Relaxed structures from a DFT study of interstitial H near the interface of Si3N4 on Si(001)

They can include metastable forms and reference structures, such as a clean host or a free molecule. Learned potentials proposed many of the starting structures, and made any amorphous part.

A periodic cell (H19N72Si163, charge -1), relaxed in r2SCAN:
254
Lattice="11.5491 0 0 0 11.5491 0 0.5542 0.4135 28.1478" pbc="T T T"
H 7.26 2.562 0.035
Si 6.565 8.965 0.049
N 6.92 3.529 0.056
N 6.558 10.654 0.104
N 11.477 4.845 0.175
H 0.746 2.142 0.38
N 4.176 0.256 0.539
N 4.13 4.049 0.514
H 0.427 5.609 0.615
Si 9.74 0.433 0.789
Si 9.937 4.522 0.999
Si 9.722 8.45 0.963
Si 2.548 0.077 1.178
Si 5.721 3.851 1.263
Si 2.88 7.943 1.377
Si 5.657 11.453 1.402
Si 5.251 7.88 1.587
Si 3.089 4.014 1.93
Si 9.922 2.363 2.242
Si 9.794 6.39 2.369
Si 9.659 10.203 2.477
Si 5.979 1.948 2.592
Si 2.203 1.987 2.565
Si 5.914 5.853 2.568
Si 2.215 6.051 2.59
Si 2.219 9.82 2.634
Si 5.748 9.739 2.944
Si 0.198 2.208 3.772
Si 8.011 2.179 3.752
Si 7.909 6.108 3.803
Si 0.168 6.161 3.772
Si 0.126 9.954 3.786
Si 4.068 2.022 3.993
Si 4.057 5.926 4.023
Si 7.854 9.903 3.965
Si 3.897 9.83 4.274
Si 7.936 4.12 5.129
Si 0.197 4.164 5.117
Si 0.183 0.298 5.208
Si 0.177 8.02 5.197
Si 7.914 0.312 5.26
Si 4.046 3.986 5.299
Si 7.888 7.951 5.271
Si 4.021 7.838 5.439
Si 4.032 0.232 5.498
Si 9.84 4.111 6.524
Si 9.833 0.233 6.626
Si 2.078 4.087 6.58
Si 6.018 4.083 6.572
Si 9.827 7.938 6.6
Si 2.037 0.255 6.696
Si 6.027 0.251 6.706
Si 2.044 7.923 6.656
Si 5.995 7.939 6.675
Si 9.829 2.205 7.932
Si 9.824 6.001 7.948
Si 2.051 2.204 7.993
Si 5.998 2.206 7.998
Si 2.062 5.987 7.971
Si 5.985 5.985 7.969
Si 2.074 9.835 8.004
Si 6.01 9.843 8.025
Si 9.818 9.837 7.995
Si 4.021 2.195 9.301
Si 7.927 2.199 9.334
Si 4.02 5.999 9.291
Si 7.899 5.993 9.326
Si 11.721 5.978 9.35
Si 4.034 9.82 9.323
Si 11.703 2.194 9.363
Si 7.907 9.807 9.39
Si 11.73 9.8 9.385
Si 4.027 0.227 10.609
Si 7.908 0.243 10.64
Si 11.722 0.225 10.653
Si 4.008 4.109 10.685
Si 7.894 4.111 10.731
Si 4.023 7.884 10.708
Si 11.726 4.103 10.753
Si 7.884 7.861 10.757
Si 11.734 7.858 10.762
Si 5.955 0.258 11.938
Si 2.114 0.237 11.971
Si 5.922 4.115 12.05
Si 9.81 11.712 11.995
Si 2.122 4.11 12.104
Si 9.809 4.103 12.105
Si 9.805 7.812 12.12
Si 2.127 7.858 12.13
Si 5.925 7.856 12.108
Si 9.813 2.093 13.286
Si 5.884 2.156 13.323
Si 2.079 9.88 13.335
Si 5.981 9.896 13.282
Si 2.151 2.131 13.362
Si 9.801 9.783 13.364
Si 5.886 5.936 13.566
Si 9.81 5.945 13.604
Si 2.147 5.955 13.609
Si 7.855 2.038 14.536
Si 11.735 2.039 14.604
Si 4.051 10.032 14.577
Si 7.865 9.75 14.68
Si 11.714 9.792 14.719
Si 4.028 2.208 14.8
Si 7.814 5.859 14.924
Si 11.769 5.937 14.995
Si 4.031 5.938 15.122
Si 7.851 11.728 15.922
Si 4.124 8.228 15.978
Si 11.644 11.733 16.025
Si 4.013 0.287 16.127
Si 7.865 3.756 16.082
Si 11.72 3.802 16.104
Si 7.768 7.876 16.149
Si 11.844 7.987 16.247
Si 3.996 3.813 16.578
H 9.61 9.792 17.145
Si 9.681 0.679 17.287
Si 9.795 3.155 17.277
Si 9.741 8.301 17.301
Si 2.361 8.674 17.399
Si 6.028 11.7 17.38
Si 1.994 11.782 17.401
Si 5.906 8.531 17.473
Si 6.168 3.221 17.639
Si 1.809 3.304 17.729
N 6.073 10.136 18.185
N 2.112 10.239 18.261
N 6.28 1.549 18.443
N 1.629 1.634 18.482
N 2.773 7.425 18.552
H 6.39 6.678 18.827
N 5.655 7.376 18.751
N 9.802 3.993 18.868
N 6.647 4.33 18.946
N 1.337 4.518 18.936
H 11.584 7.168 18.895
H 6.811 10.103 18.9
N 4.019 5.085 19.433
Si 4.18 6.819 19.413
N 11.128 9.872 19.437
Si 9.922 11.137 19.398
Si 1.354 7.318 19.538
Si 9.821 8.692 19.605
Si 8.223 4.052 19.664
Si 11.33 4.238 19.748
Si 1.24 10.131 19.788
Si 0.778 1.353 20.042
N 8.746 10.053 20.117
N 10.666 0.848 20.229
Si 6.414 1.668 20.2
Si 5.368 4.285 20.189
Si 2.47 4.877 20.259
H 10.045 1.631 20.406
N 7.822 2.599 20.6
N 0.496 2.911 20.641
N 1.63 8.716 20.554
N 5.101 2.684 20.685
N 1.742 6.314 20.813
H 4.011 10.238 20.835
N 1.585 11.518 20.796
N 9.292 7.73 20.968
H 6.121 8.645 21
N 8.384 5.026 21.081
N 4.156 7.144 21.19
N 10.947 5.053 21.257
N 5.984 0.53 21.475
Si 2.578 7.7 21.529
H 6.505 5.771 21.619
Si 8.34 9.176 21.584
N 5.773 5.074 21.675
Si 9.589 6.125 21.673
N 6.614 9.186 21.709
N 3.083 4.344 21.804
N 3.987 10.357 21.85
Si 11.242 3.473 22.029
Si 8.291 3.565 21.985
Si 4.882 1.765 22.134
Si 4.273 5.671 22.225
Si 2.652 11.431 22.208
N 3.169 1.535 22.347
Si 5.696 10.54 22.268
N 9.78 2.756 22.362
H 11.596 8.714 22.496
H 10.969 11.508 22.723
Si 2.497 3.068 22.821
N 11.303 7.918 23.05
N 2.411 8.008 23.119
N 0.812 3.024 23.194
N 8.941 9.479 23.218
N 9.272 6.379 23.403
N 7.984 3.768 23.697
N 10.854 11.448 23.735
N 8.214 0.898 23.808
N 5.456 2.011 23.778
Si 9.806 8.036 23.824
N 2.076 10.753 23.752
Si 9.096 2.369 23.878
N 4.203 5.892 23.932
Si 1.1 7.369 23.938
N 6.041 10.789 23.98
N 1.353 5.733 24.124
Si 9.201 11.027 24.144
H 4.432 7.871 24.267
Si 2.663 9.189 24.306
Si 6.587 0.849 24.412
N 3.085 3.473 24.356
Si 8.378 5.289 24.47
H 0.602 5.227 24.597
N 4.301 8.79 24.682
Si 0.753 11.442 24.686
Si 11.965 2.687 24.809
Si 2.816 5.13 24.768
N 7.029 6.258 24.882
Si 4.479 2.754 25.041
Si 5.486 5.588 25.029
N 10.26 2.447 25.055
N 1.401 8.383 25.323
Si 5.563 9.733 25.277
N 1.293 1.376 25.369
N 10.081 8.346 25.546
N 5.243 4.082 25.804
N 8.797 10.796 25.822
N 11.926 4.039 25.872
N 9.117 4.855 25.99
N 11.85 10.664 26.096
N 6.598 0.992 26.153
N 3.932 1.637 26.224
Si 10.292 3.673 26.225
Si 11.649 8.984 26.248
N 6.976 8.806 26.269
Si 8.807 9.188 26.343
Si 6.746 7.043 26.44
N 2.809 5.171 26.523
N 4.781 10.544 26.524
N 5.166 6.479 26.55
Si 2.302 1.506 26.76
Si 5.069 0.607 26.978
H 4.049 10.025 26.991
Si 8.022 11.92 27.005
Si 4.442 5.01 27.097
Si 1.421 4.4 27.182
H 10.234 3.231 27.615
N 1.871 2.85 27.743
Si 8.62 5.081 27.669
N 7.792 6.564 27.67
Si 12.012 11.011 27.786
N 9.082 1.288 27.863
N 2.09 11.73 27.899
N 11.598 9.212 28.006
H 8.348 7.307 28.082
H 3.001 8.416 28.099
N 8.841 8.998 28.057

A periodic cell (H19N72Si163, charge +1), relaxed in r2SCAN:
254
Lattice="11.5491 0 0 0 11.5491 0 0.5542 0.4135 28.1478" pbc="T T T"
N 6.851 3.518 0.027
N 11.379 5.111 0.024
Si 6.563 8.952 0.037
N 6.565 10.64 0.119
N 4.042 3.934 0.467
N 4.163 0.225 0.572
H 0.4 5.614 0.714
Si 9.709 0.437 0.789
Si 9.717 8.475 0.96
Si 9.802 4.495 1.061
Si 2.502 3.455 1.162
Si 5.643 3.793 1.228
Si 2.557 11.519 1.24
Si 2.824 7.739 1.328
Si 5.652 11.411 1.411
Si 5.217 7.835 1.543
Si 9.966 2.308 2.248
Si 2.149 5.689 2.378
Si 9.771 6.392 2.384
Si 5.893 5.809 2.506
Si 9.631 10.196 2.49
Si 5.992 1.909 2.585
Si 2.166 9.643 2.582
Si 2.274 1.8 2.716
Si 5.719 9.677 2.93
Si 8.024 2.155 3.748
Si 0.187 6.054 3.72
Si 0.212 2.144 3.807
Si 7.871 6.045 3.785
Si 0.102 9.884 3.771
Si 3.992 5.765 3.907
Si 7.823 9.845 3.958
Si 4.151 1.923 4.068
Si 3.845 9.732 4.223
Si 0.182 4.106 5.124
Si 7.931 4.076 5.131
Si 0.166 0.217 5.207
Si 7.893 0.26 5.241
Si 0.163 7.932 5.152
Si 4.049 3.917 5.315
Si 3.949 7.702 5.327
Si 7.854 7.886 5.25
Si 4.006 0.115 5.504
Si 9.828 4.058 6.53
Si 9.81 0.177 6.613
Si 2.064 4.029 6.574
Si 6.021 4.028 6.573
Si 2.02 7.842 6.62
Si 5.931 7.833 6.607
Si 9.808 7.858 6.565
Si 2.014 0.197 6.699
Si 6.011 0.181 6.697
Si 9.812 2.148 7.927
Si 9.813 5.949 7.947
Si 2.038 2.149 7.994
Si 5.978 2.143 7.99
Si 2.053 5.93 7.968
Si 5.968 5.929 7.969
Si 2.066 9.762 7.983
Si 5.972 9.75 7.983
Si 9.806 9.767 7.963
Si 7.909 2.148 9.326
Si 4.007 2.153 9.302
Si 7.887 5.947 9.321
Si 11.711 5.93 9.346
Si 4.008 5.955 9.293
Si 7.884 9.736 9.349
Si 4.018 9.77 9.313
Si 11.686 2.149 9.358
Si 11.716 9.742 9.361
Si 4.016 0.182 10.6
Si 7.891 0.181 10.609
Si 11.716 0.173 10.632
Si 3.998 4.068 10.687
Si 7.881 4.065 10.723
Si 11.715 4.059 10.75
Si 4.014 7.843 10.706
Si 7.872 7.816 10.748
Si 11.727 7.815 10.755
Si 5.949 0.221 11.926
Si 2.103 0.202 11.962
Si 5.914 4.084 12.048
Si 9.799 11.669 11.971
Si 2.111 4.078 12.103
Si 9.797 4.07 12.098
Si 2.119 7.829 12.128
Si 5.917 7.827 12.106
Si 9.797 7.781 12.115
Si 5.882 2.125 13.316
Si 9.807 2.056 13.27
Si 2.074 9.854 13.335
Si 5.976 9.869 13.281
Si 2.146 2.1 13.356
Si 9.797 9.756 13.359
Si 2.141 5.93 13.607
Si 5.881 5.911 13.564
Si 9.803 5.917 13.599
Si 7.854 2.017 14.53
Si 11.729 2.02 14.596
Si 4.046 10.021 14.575
Si 7.863 9.736 14.679
Si 11.708 9.777 14.718
Si 4.026 2.19 14.792
Si 7.811 5.845 14.923
Si 11.764 5.924 14.991
Si 4.027 5.926 15.119
Si 7.851 11.717 15.924
Si 4.123 8.22 15.977
Si 11.644 11.723 16.024
Si 4.015 0.279 16.128
Si 7.873 3.741 16.075
Si 11.723 3.79 16.097
Si 7.772 7.865 16.148
Si 11.841 7.977 16.25
Si 4.001 3.805 16.57
H 9.613 9.787 17.138
Si 9.684 0.678 17.285
Si 9.803 3.151 17.279
Si 9.741 8.298 17.308
Si 2.36 8.681 17.399
Si 6.031 11.698 17.388
Si 1.994 11.787 17.401
Si 5.911 8.531 17.467
Si 6.178 3.217 17.637
Si 1.816 3.309 17.73
N 6.076 10.132 18.186
N 2.113 10.247 18.264
N 1.633 1.641 18.483
N 6.286 1.55 18.453
N 2.775 7.437 18.555
N 5.665 7.376 18.744
H 6.385 6.659 18.793
N 9.817 3.996 18.872
N 6.661 4.336 18.94
N 1.349 4.528 18.94
H 11.585 7.179 18.911
H 6.815 10.096 18.9
N 4.029 5.103 19.439
Si 4.188 6.837 19.405
N 11.133 9.891 19.447
Si 9.929 11.156 19.402
Si 1.358 7.333 19.546
Si 9.825 8.713 19.613
Si 8.238 4.067 19.663
Si 11.343 4.25 19.752
Si 1.246 10.149 19.792
Si 0.787 1.368 20.047
N 8.75 10.077 20.125
N 10.674 0.872 20.228
Si 6.426 1.686 20.208
Si 5.384 4.303 20.181
Si 2.481 4.896 20.261
H 10.052 1.658 20.385
N 7.835 2.619 20.61
N 1.634 8.734 20.558
N 5.115 2.707 20.695
N 0.517 2.926 20.658
N 1.756 6.334 20.824
N 1.594 11.536 20.81
H 4.005 10.241 20.873
N 9.305 7.761 20.992
H 6.137 8.664 21.035
N 8.403 5.048 21.082
N 4.17 7.178 21.185
N 10.963 5.069 21.267
N 6.001 0.562 21.502
Si 2.591 7.729 21.529
H 6.53 5.798 21.592
Si 8.354 9.215 21.596
N 5.798 5.101 21.663
Si 9.605 6.148 21.675
N 6.628 9.215 21.739
N 3.103 4.378 21.814
N 3.995 10.396 21.884
Si 11.255 3.49 22.036
Si 8.306 3.589 21.986
Si 4.892 1.796 22.145
Si 4.302 5.707 22.2
Si 2.66 11.475 22.222
Si 5.709 10.572 22.283
N 3.177 1.577 22.36
N 9.793 2.778 22.379
H 11.598 8.745 22.45
Si 2.513 3.108 22.826
H 11.034 11.565 22.793
N 11.317 7.976 23.048
N 2.426 8.085 23.117
N 0.827 3.058 23.219
N 8.971 9.536 23.233
N 9.304 6.41 23.419
N 7.999 3.805 23.707
N 5.445 2.032 23.811
Si 9.826 8.082 23.821
N 2.109 10.846 23.81
N 10.9 11.525 23.804
N 8.228 0.939 23.853
Si 9.109 2.407 23.891
N 4.236 5.948 23.91
Si 1.115 7.441 23.926
N 6.059 10.822 23.997
N 1.375 5.797 24.085
H 4.449 7.931 24.229
Si 9.235 11.077 24.17
Si 2.682 9.255 24.315
Si 6.592 0.88 24.434
N 3.086 3.527 24.373
H 0.593 5.26 24.432
Si 8.4 5.322 24.468
Si 2.845 5.204 24.718
N 4.31 8.82 24.7
Si 11.984 2.749 24.833
Si 0.807 11.545 24.765
N 7.056 6.297 24.888
Si 5.508 5.635 25.01
N 10.281 2.498 25.068
Si 4.474 2.792 25.061
N 1.413 8.435 25.329
Si 5.564 9.775 25.28
N 1.294 1.497 25.536
N 10.107 8.386 25.556
N 5.253 4.132 25.787
N 11.924 4.096 25.913
N 8.821 10.834 25.851
N 9.119 4.873 26.018
N 11.895 10.726 26.143
N 6.583 1.009 26.182
Si 11.669 9.05 26.247
N 3.929 1.739 26.321
Si 10.286 3.685 26.258
N 6.99 8.84 26.28
Si 8.825 9.222 26.348
Si 6.772 7.08 26.437
N 2.833 5.325 26.471
N 4.756 10.582 26.519
N 5.199 6.515 26.566
Si 2.312 1.7 26.936
Si 5.046 0.635 26.999
H 4.043 10.04 26.988
Si 8.007 11.935 27.021
Si 1.473 4.519 27.1
Si 4.467 5.054 27.066
H 11.544 6.264 27.582
H 10.263 3.249 27.651
Si 8.552 5.074 27.663
N 7.79 6.581 27.687
Si 12.003 11.073 27.822
N 9.042 1.33 27.888
N 2.049 3.182 27.961
H 2.985 8.308 28.045
N 11.605 9.244 28.018
N 2.041 11.883 27.998
H 7.743 2.962 28.114
H 8.379 7.308 28.085
N 8.845 8.995 28.06

A periodic cell (H19N72Si163, net moment 1 μB), relaxed in r2SCAN:
254
Lattice="11.5491 0 0 0 11.5491 0 0.5542 0.4135 28.1478" pbc="T T T"
N 6.862 3.533 0.043
Si 6.571 8.955 0.034
N 11.402 4.971 0.065
N 6.567 10.644 0.114
H 0.272 5.818 0.433
N 4.03 3.892 0.457
N 4.167 0.233 0.554
Si 9.734 0.45 0.786
Si 2.5 3.228 0.997
Si 9.932 4.543 0.972
Si 9.724 8.463 0.966
Si 5.629 3.798 1.219
Si 2.553 11.524 1.212
Si 2.856 7.87 1.346
Si 5.655 11.428 1.401
H 1.822 4.538 1.484
Si 5.23 7.867 1.557
Si 9.962 2.368 2.215
Si 9.777 6.393 2.362
Si 5.879 5.827 2.505
Si 9.642 10.21 2.476
Si 5.997 1.927 2.581
Si 2.171 6.071 2.63
Si 2.183 9.715 2.608
Si 2.265 1.781 2.712
Si 5.737 9.709 2.937
Si 8.039 2.178 3.731
Si 0.201 2.189 3.781
Si 7.877 6.073 3.766
Si 0.137 6.157 3.785
Si 0.102 9.928 3.78
Si 4.147 1.958 4.049
Si 4.041 5.864 3.987
Si 7.842 9.876 3.959
Si 3.869 9.779 4.24
Si 7.933 4.103 5.117
Si 0.19 4.151 5.112
Si 0.168 0.271 5.203
Si 7.902 0.295 5.238
Si 7.858 7.914 5.248
Si 0.14 8.008 5.209
Si 4.052 3.954 5.311
Si 3.992 7.773 5.392
Si 4.017 0.166 5.511
Si 9.832 4.095 6.52
Si 9.814 0.217 6.616
Si 2.067 4.062 6.57
Si 6.027 4.058 6.569
Si 2.027 7.885 6.636
Si 9.789 7.917 6.598
Si 2.018 0.233 6.697
Si 6.025 0.221 6.701
Si 5.966 7.894 6.65
Si 9.815 2.189 7.927
Si 9.813 5.982 7.948
Si 2.042 2.183 7.993
Si 5.987 2.18 7.995
Si 2.058 5.961 7.969
Si 5.976 5.96 7.971
Si 2.071 9.803 7.994
Si 5.994 9.805 8.012
Si 9.796 9.819 7.987
Si 4.012 2.18 9.302
Si 7.916 2.181 9.332
Si 4.013 5.98 9.293
Si 7.891 5.973 9.327
Si 11.714 5.957 9.346
Si 4.025 9.803 9.32
Si 11.69 2.178 9.358
Si 7.89 9.787 9.384
Si 11.718 9.774 9.368
Si 4.019 0.212 10.606
Si 7.895 0.225 10.634
Si 11.717 0.203 10.639
Si 4.001 4.093 10.688
Si 7.885 4.093 10.73
Si 4.017 7.868 10.706
Si 11.718 4.085 10.752
Si 7.874 7.844 10.753
Si 11.729 7.84 10.755
Si 5.948 0.248 11.938
Si 2.106 0.224 11.967
Si 9.805 11.695 11.985
Si 2.114 4.097 12.104
Si 5.915 4.103 12.052
Si 9.802 4.09 12.103
Si 2.121 7.847 12.128
Si 5.918 7.846 12.109
Si 9.8 7.8 12.117
Si 5.88 2.147 13.325
Si 9.811 2.078 13.28
Si 2.075 9.871 13.335
Si 5.976 9.887 13.283
Si 2.147 2.119 13.361
Si 9.799 9.773 13.362
Si 2.143 5.946 13.608
Si 5.881 5.928 13.567
Si 9.805 5.934 13.603
Si 7.854 2.03 14.534
Si 11.731 2.032 14.603
Si 4.046 10.029 14.577
Si 7.863 9.746 14.68
Si 11.71 9.786 14.72
Si 4.025 2.203 14.799
Si 7.811 5.854 14.925
Si 11.765 5.932 14.994
Si 4.027 5.934 15.122
Si 7.852 11.725 15.924
Si 4.123 8.226 15.978
Si 11.644 11.73 16.026
Si 4.013 0.285 16.129
Si 7.87 3.75 16.08
Si 11.722 3.797 16.103
Si 7.77 7.873 16.149
Si 11.841 7.983 16.25
Si 3.998 3.81 16.579
H 9.611 9.789 17.139
Si 9.683 0.679 17.289
Si 9.8 3.155 17.282
Si 9.741 8.3 17.308
Si 2.361 8.677 17.401
Si 6.03 11.7 17.385
Si 1.994 11.784 17.403
Si 5.908 8.532 17.471
Si 6.175 3.219 17.641
Si 1.813 3.306 17.733
N 6.076 10.135 18.184
N 2.113 10.242 18.262
N 6.286 1.55 18.447
N 1.632 1.636 18.483
N 2.774 7.428 18.551
N 5.659 7.375 18.745
H 6.391 6.672 18.815
N 9.81 3.995 18.871
N 6.656 4.332 18.944
N 1.343 4.522 18.939
H 11.586 7.172 18.902
H 6.811 10.1 18.902
N 4.025 5.091 19.436
Si 4.184 6.824 19.41
N 11.132 9.879 19.441
Si 9.927 11.144 19.404
Si 1.357 7.322 19.542
Si 9.824 8.7 19.613
Si 8.232 4.059 19.668
Si 11.337 4.243 19.754
Si 1.245 10.138 19.793
Si 0.785 1.358 20.048
N 8.75 10.062 20.124
N 10.672 0.857 20.23
Si 6.423 1.674 20.206
Si 5.376 4.291 20.187
Si 2.477 4.883 20.264
H 10.051 1.641 20.405
N 7.831 2.607 20.606
N 0.507 2.917 20.648
N 1.635 8.723 20.554
N 5.11 2.691 20.689
N 1.751 6.321 20.818
N 1.592 11.525 20.805
H 4.011 10.24 20.853
N 9.3 7.742 20.981
H 6.131 8.645 21.024
N 8.396 5.035 21.085
N 4.164 7.157 21.186
N 10.958 5.057 21.266
N 5.995 0.541 21.486
Si 2.586 7.711 21.529
H 6.522 5.778 21.609
Si 8.35 9.192 21.595
N 5.786 5.085 21.669
Si 9.601 6.134 21.68
N 6.624 9.196 21.727
N 3.095 4.357 21.811
N 3.994 10.372 21.866
Si 11.252 3.475 22.036
Si 8.302 3.574 21.988
Si 4.892 1.777 22.14
Si 4.289 5.686 22.216
Si 2.66 11.45 22.219
Si 5.705 10.552 22.276
N 3.179 1.552 22.357
N 9.788 2.764 22.372
H 11.6 8.737 22.488
Si 2.508 3.084 22.829
H 11.011 11.536 22.763
N 11.312 7.944 23.049
N 2.419 8.04 23.118
N 0.823 3.019 23.204
N 8.96 9.505 23.228
N 9.29 6.391 23.415
N 7.993 3.783 23.702
N 8.225 0.913 23.829
N 5.459 2.02 23.791
Si 9.82 8.055 23.829
N 2.098 10.794 23.784
N 10.885 11.483 23.774
Si 9.104 2.385 23.888
N 4.222 5.921 23.922
Si 1.108 7.396 23.933
N 6.051 10.801 23.989
N 1.358 5.754 24.093
H 4.443 7.893 24.243
Si 9.226 11.05 24.159
Si 2.675 9.213 24.313
Si 6.595 0.859 24.422
N 3.087 3.499 24.369
H 0.599 5.239 24.531
Si 8.392 5.299 24.476
Si 2.827 5.171 24.747
N 4.311 8.797 24.687
Si 0.786 11.484 24.733
Si 11.975 2.7 24.819
N 7.045 6.274 24.887
Si 4.479 2.766 25.046
Si 5.499 5.609 25.021
N 10.269 2.468 25.065
N 1.413 8.4 25.326
Si 5.571 9.742 25.277
N 1.294 1.425 25.467
N 10.1 8.364 25.552
N 5.239 4.106 25.79
N 8.818 10.815 25.839
N 11.941 4.038 25.884
N 9.113 4.854 26.009
N 11.879 10.679 26.123
N 6.597 0.989 26.168
N 3.944 1.654 26.248
Si 10.301 3.685 26.241
N 6.994 8.818 26.274
Si 11.668 9 26.259
Si 8.828 9.204 26.346
Si 6.773 7.054 26.444
N 2.811 5.3 26.49
N 4.785 10.536 26.534
N 5.199 6.49 26.575
Si 2.322 1.613 26.845
Si 5.064 0.6 26.981
H 4.045 10.013 26.982
Si 8.023 11.927 27.014
Si 1.419 4.505 27.142
Si 4.439 5.037 27.069
H 10.264 3.245 27.633
Si 8.592 5.073 27.68
N 7.801 6.573 27.689
N 2.07 3.051 27.813
Si 12.009 11.044 27.803
N 9.06 1.315 27.88
N 2.067 11.811 27.949
N 11.611 9.23 28.023
H 7.746 2.976 28.132
H 8.394 7.307 28.066
H 2.966 8.335 28.071
N 8.85 8.999 28.059
